Relaxed point defects in Pt2Ge (P-62m)

Each is one defect in a periodic cell, named by the atoms that it adds and removes. Nearby atoms may have rearranged, and its site needn't be the most stable one. Unless it was free, the lattice is the bulk crystal's, which may come from another functional.

One Pt vacancy (Ge18Pt35), relaxed in r2SCAN:
53
Lattice="6.7249 0 -7.1126 -3.3624 5.8239 -7.1126 3.3624 5.8239 7.1126" pbc="T T T"
Ge 3.425 5.824 -12.429
Pt 4.641 3.626 -8.864
Pt 4.641 8.022 -8.864
Pt 0.807 5.824 -8.801
Ge 3.321 5.824 -8.827
Pt -1.538 5.824 -7.176
Pt 5.83 1.637 -7.09
Ge 6.725 3.889 -7.104
Pt 5.257 5.824 -7.107
Ge 6.725 7.759 -7.104
Pt 5.83 10.01 -7.09
Pt 2.39 4.178 -7.036
Pt 2.39 7.47 -7.036
Ge 3.247 5.824 -5.352
Pt 1.148 2.29 -5.299
Pt 4.671 3.614 -5.343
Pt 7.518 5.824 -5.329
Pt 4.671 8.034 -5.343
Pt 1.148 9.358 -5.299
Ge 3.359 1.971 -3.742
Ge 3.359 9.677 -3.742
Ge 6.676 3.881 -3.565
Pt 2.431 4.224 -3.593
Pt 5.215 5.824 -3.565
Pt 2.431 7.423 -3.593
Ge 6.676 7.767 -3.565
Pt 5.781 1.628 -3.531
Ge -0.001 3.888 -3.492
Pt -1.519 5.824 -3.51
Ge -0.001 7.76 -3.492
Pt 5.781 10.02 -3.531
Pt 0.801 5.824 -1.859
Pt 1.273 2.228 -1.828
Ge 3.381 5.824 -1.77
Pt 1.273 9.419 -1.828
Pt 4.663 3.621 -1.744
Pt 7.51 5.824 -1.739
Pt 4.663 8.026 -1.744
Ge 3.331 1.954 -0.146
Ge 6.753 3.879 -0.056
Ge 6.753 7.769 -0.056
Ge 3.331 9.693 -0.146
Pt 2.392 4.226 -0.02
Pt 2.392 7.422 -0.02
Pt 5.274 5.824 0.086
Pt 1.521 2.118 1.764
Ge 3.352 5.824 1.816
Pt 7.574 5.824 1.783
Pt 1.521 9.53 1.764
Pt 2.345 4.188 3.582
Pt 5.316 5.824 3.57
Pt 2.345 7.46 3.582
Ge 3.342 5.824 5.286
